Relaxed surfaces of ErRh4B4 (Ccce)

Miller indices refer to the conventional cell with roughly a = 7.5 Å, b = 22.4 Å, c = 7.5 Å. A slab's termination, or an adsorbate's site, needn't be the most stable one. Unless it was free, the lattice is the bulk crystal's, which may come from another functional.

A (131) slab (72 B, 18 Er and 72 Rh atoms), relaxed in r2SCAN with the first 68 atoms held:
162
Lattice="10.5645 0 0 2.6494 13.66 0 0 0 28.0995" pbc="T T F"
Rh 3.753 3.654 11.506
Rh 4.099 12.793 11.521
B 9.392 3.769 11.828
B 9.133 12.828 11.828
Er 3.955 6.736 11.943
Er 9.237 6.736 11.943
B 6.437 8.351 11.854
Er 6.599 11.298 11.949
Er 11.881 11.298 11.949
B 9.393 0.586 12.044
Er 1.311 2.2 11.955
Er 6.593 2.2 11.955
B 6.438 5.168 12.07
B 9.347 9.768 12.07
Rh 3.757 0.739 12.413
Rh 1.513 5.282 12.392
Rh 3.816 9.803 12.377
B 8.231 13.392 13.244
B 10.248 4.315 13.268
B 5.61 8.871 13.33
Rh 7.811 0.027 13.412
Rh 8.025 4.568 13.395
Rh 7.812 9.058 13.424
B 4.065 11.684 13.434
Rh 9.434 2.251 13.476
B 3.794 2.593 13.479
B 2.938 4.133 13.524
Rh 6.401 6.782 13.474
B 1.472 7.18 13.498
B 2.3 8.745 13.506
Rh 9.098 11.382 13.502
B 4.966 13.206 13.504
Rh 5.161 4.335 13.722
Rh 10.662 8.895 13.653
Rh 2.737 13.462 13.728
Rh 5.381 1.537 14.479
Rh 10.455 6.07 14.473
Rh 2.53 10.637 14.548
B 7.604 1.74 14.677
B 6.748 3.28 14.722
Rh 1.109 3.621 14.725
B 8.226 6.326 14.697
Rh 4.094 8.15 14.699
B 10.892 10.787 14.695
B 11.72 12.352 14.703
Rh 6.791 12.751 14.727
Rh 2.517 1.304 14.806
Rh 2.731 5.845 14.789
B 9.127 7.848 14.766
Rh 5.38 10.474 14.777
B 10.859 1.558 14.933
B 7.582 10.662 14.871
B 4.961 6.141 14.957
Rh 9.029 0.59 15.809
Rh 6.786 5.134 15.788
Rh 9.376 9.729 15.823
B 4.105 0.705 16.131
B 3.845 9.764 16.131
Er 3.949 3.672 16.246
Er 9.232 3.672 16.246
B 1.15 5.287 16.157
Er 6.593 8.234 16.252
Er 11.875 8.234 16.252
B 6.755 11.182 16.347
Er 3.955 12.796 16.258
Er 9.237 12.796 16.258
B 1.15 2.104 16.373
B 4.059 6.704 16.373
Er 9.12 0.71 7.842
Er 6.689 5.227 7.825
Er 1.345 5.356 7.831
Er 3.861 9.908 7.836
Er 3.902 0.658 7.902
B 3.992 3.639 7.946
B 11.806 8.17 7.937
Er 9.122 9.766 7.865
B 3.944 12.8 7.969
Rh 9.15 3.675 8.249
Rh 6.619 8.225 8.213
Rh 9.206 12.766 8.284
B 7.453 11.711 8.443
B 7.43 2.622 8.487
B 10.934 2.719 8.749
B 8.248 7.166 8.846
B 4.866 7.276 8.758
B 6.698 10.23 8.804
B 10.921 11.774 8.82
B 6.762 1.109 8.899
B 9.055 5.643 8.919
Rh 1.181 0.757 9.202
Rh 5.429 2.906 9.245
Rh 2.46 3.103 9.158
Rh 4.163 5.29 9.192
Rh 2.788 7.615 9.175
Rh 11.664 9.789 9.179
Rh 5.439 12.001 9.234
Rh 2.461 12.106 9.204
Rh 10.396 7.397 9.296
Rh 5.157 9.205 10.13
Rh 10.639 4.672 10.158
Rh 5.274 0.242 10.279
B 3.023 0.179 10.413
B 3.825 1.79 10.445
Rh 9.568 2.153 10.448
B 2.313 4.821 10.405
Rh 6.306 6.684 10.444
B 2.943 9.393 10.425
B 1.402 6.365 10.459
Rh 8.044 8.815 10.49
B 3.88 10.926 10.489
Rh 9.465 11.174 10.49
Rh 10.687 13.51 10.467
B 10.233 0.083 10.595
Rh 7.809 4.352 10.551
B 5.609 4.587 10.611
B 10.223 9.144 10.644
Rh 12.052 8.203 11.498
Rh 6.761 2.231 16.621
Rh 9.048 6.748 16.619
Rh 11.701 11.333 16.641
B 4.927 1.327 17.584
B 10.849 5.817 17.616
B 2.986 10.418 17.562
Rh 2.734 1.553 17.714
Rh 2.499 6.027 17.736
Rh 5.162 10.675 17.717
Rh 6.766 12.868 17.741
Rh 1.07 3.745 17.785
B 7.579 5.697 17.819
Rh 3.852 8.332 17.768
B 9.229 8.612 17.758
B 11.762 13.152 17.811
B 8.134 1.014 17.866
B 6.739 4.072 17.867
B 10.314 10.06 17.903
Rh 5.42 5.871 18.015
Rh 10.384 1.275 18.052
Rh 8.04 10.379 18.074
Rh 6.283 0.542 18.922
Rh 5.131 3.085 18.885
Rh 9.326 5.102 18.9
Rh 7.767 7.523 18.939
Rh 10.625 7.477 18.87
Rh 12.194 9.718 18.939
Rh 2.787 12.205 18.879
Rh 7.957 2.715 19.024
B 2.85 3.331 18.962
B 3.83 4.867 19.044
B 5.529 7.775 19.03
B 6.395 9.397 19.016
Rh 10.461 11.867 18.984
B 5.036 12.447 18.965
B 1.454 0.343 19.051
B 2.253 7.702 19.116
B 10.125 3.068 19.206
B 8.278 12.175 19.208
Rh 1.378 2.241 19.955
Rh 3.86 6.766 19.953
Rh 6.478 11.341 19.958
B 9.266 6.696 20.128
B 6.435 2.12 20.178
B 11.991 11.319 20.158

A (261) slab (120 B, 30 Er and 120 Rh atoms), relaxed in r2SCAN:
270
Lattice="15.7875 0 0 5.2966 15.8475 0 0 0 27.5834" pbc="T T F"
B 17.77 15.079 7.927
B 5.502 15.311 7.864
B 9.577 10.119 7.968
Rh 11.375 11.3 8.001
B 7.159 15.629 8.043
B 3.793 9.357 8.149
Rh 12.787 15.312 8.148
Rh 15.78 15.567 8.069
B 6.426 3.062 8.244
Rh 11.692 3.584 8.332
Er 6.508 8.37 8.321
Er 11.765 8.407 8.335
B 11.711 13.45 8.275
B 10.723 14.901 8.305
Er 16.816 8.492 8.361
Rh 5.252 1.155 8.472
B 7.299 1.577 8.476
B 1.294 3.395 8.469
Rh 17.019 5.477 8.527
Rh 17.173 13.185 8.452
B 10.686 1.62 8.645
Rh 6.44 13.599 8.63
Rh 12.79 1.144 8.696
Rh 15.658 1.331 8.75
Rh 2.503 1.614 8.715
Rh 6.527 5.065 8.699
Rh 19.633 14.746 8.808
B 8.715 6.81 8.889
B 11.866 5.539 8.955
Rh 3.765 7.369 9.014
B 13.186 10.596 8.984
Rh 14.301 7.093 9.064
Rh 5.153 10.829 9.087
Rh 7.986 11.195 9.077
Rh 8.843 14.997 9.129
B 14.149 9.177 9.204
Rh 18.258 10.769 9.235
Er 3.849 4.13 9.277
Rh 15.437 10.961 9.316
Er 14.495 3.934 9.378
Er 9.181 4.04 9.356
Rh 13.228 12.719 9.446
B 14.381 14.696 9.358
Rh 9.116 8.803 9.502
B 10.036 10.921 9.456
B 15.391 13.171 9.533
B 4.736 12.898 9.638
Rh 8.899 1.119 9.719
B 18.743 12.845 9.698
B 3.94 9.324 9.875
Rh 10.414 12.967 9.93
B 11.602 2.507 10.031
B 1.125 2.591 10.002
B 8.08 13.133 9.98
B 3.988 1.107 10.133
B 5.364 6.33 10.063
B 16.045 6.47 10.09
B 17.891 6.506 10.116
B 14.27 0.739 10.166
B 12.654 6.46 10.176
Rh 10.405 6.649 10.192
Rh 6.517 2.683 10.332
B 6.686 10.208 10.456
Rh 7.6 6.626 10.616
B 16.859 10.32 10.72
Rh 11.671 10.673 10.71
Er 16.938 15.424 10.682
Er 6.492 15.453 10.723
B 6.315 4.842 10.752
Er 11.811 15.511 10.768
Rh 11.9 4.502 10.925
Rh 5.358 8.299 10.965
Rh 15.549 8.59 10.986
Rh 17.037 12.549 11.036
Rh 16.98 4.63 11.094
Rh 18.267 8.558 11.14
B 7.462 8.725 11.106
B 10.668 8.688 11.105
Rh 6.303 12.307 11.052
Rh 12.864 8.331 11.171
B 9.026 14.039 11.203
B 12.051 12.705 11.333
B 4.843 1.976 11.49
Rh 2.662 2.394 11.497
Rh 14.434 6.001 11.477
Rh 19.609 13.952 11.496
Rh 14.475 14.079 11.474
B 8.067 1.894 11.6
Rh 12.988 2.044 11.597
Rh 15.664 2.059 11.615
Rh 3.68 6.174 11.595
Rh 10.266 2.255 11.754
B 9.169 5.835 11.846
B 14.331 0.31 11.866
B 8.975 0.405 11.931
Er 14.42 11.028 11.935
Er 3.807 11.078 11.96
Er 9.055 11.096 11.952
Rh 7.941 4.039 12.072
Rh 3.907 0.119 12.16
B 10.126 4.363 12.236
Rh 5.039 3.983 12.306
B 13.486 4.124 12.261
B 15.274 4.145 12.276
Rh 9.027 7.934 12.393
B 16.918 9.74 12.397
B 2.857 4.306 12.453
B 11.518 9.503 12.492
B 14.361 7.928 12.676
B 3.941 8.118 12.656
B 12.722 13.486 12.739
Rh 10.54 13.748 12.742
Rh 6.562 9.806 12.779
B 5.44 13.328 12.816
B 16.121 13.591 12.771
B 17.9 13.567 12.778
B 1.38 1.395 13.018
Rh 6.365 1.815 13.049
Rh 7.65 13.652 12.96
Er 11.75 6.645 13.119
Er 16.969 6.621 13.128
B 11.685 1.561 13.228
Er 6.451 6.597 13.23
B 6.379 11.874 13.257
Rh 5.287 15.433 13.292
Rh 11.909 11.519 13.407
Rh 11.759 3.767 13.549
B 7.463 15.719 13.526
Rh 15.669 15.672 13.504
Rh 18.358 15.674 13.514
Rh 16.844 3.473 13.601
Rh 16.943 11.673 13.581
Rh 12.979 15.416 13.635
B 3.76 5.154 13.694
B 10.761 15.718 13.659
B 6.526 3.763 13.89
B 4.822 9.047 13.924
Rh 18.391 9.349 13.949
Rh 14.315 5.151 14.035
Rh 9.23 5.445 13.982
Rh 14.428 13.093 14.003
B 8.12 9.046 14.058
Rh 13.012 9.092 14.069
Rh 15.702 9.093 14.079
Rh 19.462 13.246 14.176
Rh 10.296 9.332 14.291
B 9.204 12.891 14.327
Er 3.835 2.321 14.354
B 14.389 7.357 14.356
Er 9.105 2.297 14.456
Er 14.324 2.273 14.465
Rh 3.921 7.103 14.534
B 8.907 7.523 14.565
Rh 7.933 11.113 14.623
Rh 5.043 11.018 14.842
B 13.47 11.198 14.805
B 15.249 11.175 14.812
B 18.649 11.28 14.845
B 10.143 11.437 14.768
Rh 9.021 14.96 14.804
B 6.346 0.8 14.928
B 11.713 0.99 14.908
B 7.429 4.611 15.13
B 19.853 15.263 15.091
Rh 1.26 0.984 15.191
B 14.452 15.025 15.186
B 15.948 4.555 15.347
B 10.8 4.773 15.307
B 12.588 4.794 15.323
Rh 5.248 4.935 15.277
Rh 6.38 8.799 15.424
Rh 2.345 4.878 15.511
Er 6.528 13.669 15.632
Er 11.776 13.687 15.623
Er 16.95 13.738 15.649
B 1.117 3.083 15.738
B 17.099 8.513 15.652
B 11.743 8.608 15.718
Rh 15.808 6.663 15.83
Rh 6.606 2.744 15.988
Rh 10.41 6.859 15.968
Rh 13.086 6.874 15.986
B 18.007 7.024 15.983
Rh 11.64 2.917 16.106
Rh 7.624 6.524 16.086
B 5.443 6.942 16.093
Rh 16.895 10.686 16.11
Rh 11.762 10.813 16.088
B 19.32 12.061 16.25
Rh 7.807 0.36 16.444
Rh 13.21 0.587 16.412
B 6.557 10.726 16.381
B 2.825 0.193 16.478
B 15.406 0.23 16.478
Rh 9.094 4.288 16.489
Rh 14.333 12.216 16.547
Rh 9.281 12.458 16.531
Rh 10.525 0.327 16.597
Rh 4.928 0.619 16.618
Rh 14.174 4.416 16.658
B 3.971 4.076 16.832
Er 3.772 9.254 16.816
Er 9.091 9.313 16.861
Er 14.433 9.342 16.901
Rh 19.699 14.092 16.874
B 14.511 14.445 16.863
Rh 2.686 2.292 16.967
B 8.897 14.558 17.127
Rh 3.77 6.235 17.252
Rh 15.669 2.269 17.392
B 13.42 2.458 17.407
B 11.804 8.179 17.418
B 8.183 2.412 17.467
B 10.029 2.448 17.494
B 4.922 2.588 17.521
B 6.298 7.81 17.451
B 9.162 6.327 17.582
B 14.472 6.411 17.553
B 7.503 11.632 17.603
Rh 5.169 11.798 17.653
B 11.643 15.441 17.709
Rh 17.175 7.799 17.865
B 10.847 11.868 17.945
B 12.627 11.921 17.886
Rh 1.171 0.114 18.081
B 15.979 11.594 18.051
Rh 18.143 12.046 18.138
B 5.547 13.845 18.127
Er 16.893 4.878 18.227
Er 11.579 4.984 18.205
B 16.99 10.07 18.226
Er 6.438 4.788 18.307
Rh 15.933 13.804 18.268
Rh 13.113 13.997 18.349
B 17.222 15.588 18.379
Rh 11.773 1.825 18.52
Rh 6.74 9.769 18.455
Rh 7.597 13.571 18.506
Rh 10.43 13.937 18.496
Rh 6.521 1.548 18.569
B 14.208 3.379 18.628
B 18.185 14.169 18.6
B 1.571 2.108 18.695
Rh 10.416 7.587 18.834
Rh 11.737 10.019 18.775
Rh 3.759 3.853 18.885
Rh 7.783 7.304 18.868
B 15.388 7.298 18.939
Rh 13.284 7.774 18.888
Rh 9.143 11.166 18.954
Rh 9.055 3.441 19.056
B 8.993 5.523 19.114
B 2.987 7.341 19.107
Rh 5.035 7.763 19.112
Rh 14.197 11.58 19.131
Er 9.258 0.426 19.222
Er 14.309 0.511 19.249
Er 3.778 0.547 19.263
Rh 14.382 5.334 19.252
B 3.861 5.856 19.339
B 4.86 9.864 19.278
B 3.872 11.315 19.309
Rh 18.583 9.453 19.435
B 11.79 15.408 19.434
B 8.424 9.137 19.541
Rh 15.591 9.199 19.515
Rh 19.995 13.465 19.582
B 6.006 14.646 19.616
B 10.081 9.455 19.719
B 13.601 9.687 19.656
